Relaxed structures: In0.8125Al0.1875P/In0.6875Al0.3125As on InP(110)

Each layer is strained to the substrate's lattice, and an alloy is one quasirandom cell.

A superlattice of the two layers (Al16As32In48P32), relaxed in r2SCAN:
128
Lattice="8.3226 0 0 0 11.77 0 0 0 33.2162" pbc="T T T"
P 2.094 10.168 0.934
P 6.231 10.18 0.879
In 0.004 11.664 0.946
P 2.079 4.427 0.993
In 4.159 5.905 0.988
P 6.244 4.435 1.054
In 0.003 5.907 1.051
In 4.16 11.659 1.051
P 0.001 1.457 2.976
In 2.119 2.898 3.033
In 6.203 8.787 3.033
P 4.163 1.35 3.144
In 6.208 2.898 3.093
P 8.322 7.375 3.119
In 2.126 8.789 3.091
P 4.17 7.236 3.174
P 6.135 10.382 5.037
Al 4.183 0.008 5.102
In 8.306 0.003 5.062
P 2.184 4.466 5.053
Al 4.175 5.811 5.097
In 8.303 5.803 5.108
P 2.19 10.42 5.077
P 6.136 4.382 5.192
P 4.269 1.459 7.013
P 4.161 7.245 7.002
In 6.207 8.791 7.042
P 8.217 1.569 7.08
In 2.114 2.898 7.064
Al 6.209 2.909 7.083
P 0 7.364 7.099
In 2.117 8.795 7.052
P 6.23 4.284 9.039
P 2.086 4.368 9.135
In 4.179 5.817 9.126
In 8.301 5.821 9.125
P 6.233 10.248 9.131
P 2.088 10.282 9.116
In 4.178 11.749 9.113
In 8.303 11.76 9.112
P 0.002 1.472 11.19
In 2.118 2.899 11.207
In 6.209 2.899 11.193
P 8.317 7.339 11.181
In 2.119 8.791 11.198
In 6.209 8.784 11.218
P 4.164 1.364 11.258
P 4.173 7.222 11.279
P 2.185 4.479 13.208
Al 4.176 5.819 13.225
In 8.306 5.812 13.212
P 2.191 10.405 13.201
P 6.136 10.376 13.225
Al 4.181 11.763 13.202
In 8.31 11.756 13.248
P 6.138 4.399 13.278
P 4.271 1.46 15.093
Al 6.207 2.892 15.14
P 4.163 7.248 15.135
In 2.117 2.896 15.206
P 8.32 7.392 15.188
In 2.124 8.788 15.169
In 6.198 8.791 15.225
P 8.214 1.571 15.252
In 4.2 0.057 17.232
As 6.235 4.278 17.177
In 8.275 5.914 17.244
In 8.273 0.063 17.337
As 2.073 4.405 17.346
In 4.198 5.913 17.316
As 2.084 10.324 17.288
As 6.225 10.201 17.453
As 4.157 1.452 19.435
As 8.216 7.438 19.374
In 2.068 2.984 19.529
In 6.247 2.986 19.462
As 4.261 7.395 19.521
In 2.079 8.872 19.467
Al 6.241 8.858 19.516
As 8.317 1.393 19.618
As 2.181 4.598 21.586
As 6.141 4.568 21.552
Al 4.177 6.023 21.572
In 8.309 6.018 21.559
As 6.344 10.21 21.596
In 4.181 11.702 21.554
Al 8.303 11.714 21.603
As 1.979 10.292 21.674
As 8.311 1.399 23.578
In 6.247 2.987 23.627
As 4.165 7.492 23.574
As 4.169 1.456 23.662
In 2.073 2.985 23.65
As 0 7.551 23.678
Al 2.084 8.858 23.663
Al 6.241 8.857 23.674
As 2.092 10.196 25.714
As 6.25 4.423 25.797
As 2.074 4.456 25.809
In 4.178 6.004 25.782
In 8.308 5.995 25.778
As 6.232 10.113 25.81
In 4.184 11.726 25.785
In 8.302 11.727 25.786
As 4.159 1.43 27.935
As 8.224 7.463 27.924
Al 6.24 8.858 27.948
As 0.003 1.371 28.021
In 2.075 2.981 27.967
In 6.248 2.974 27.978
As 4.265 7.403 28.029
In 2.091 8.866 27.973
As 2.182 4.588 30.038
As 6.346 10.218 30.026
Al 8.305 11.725 30.033
As 6.14 4.546 30.082
Al 4.18 6.015 30.062
In 8.306 6.008 30.077
In 4.186 11.718 30.078
As 1.982 10.305 30.17
As 8.316 1.407 32.004
In 2.072 2.997 32.118
As 4.163 7.489 32.06
Al 6.244 8.87 32.116
As 4.164 1.464 32.195
In 6.25 2.996 32.183
As 0 7.535 32.201
Al 2.081 8.869 32.171
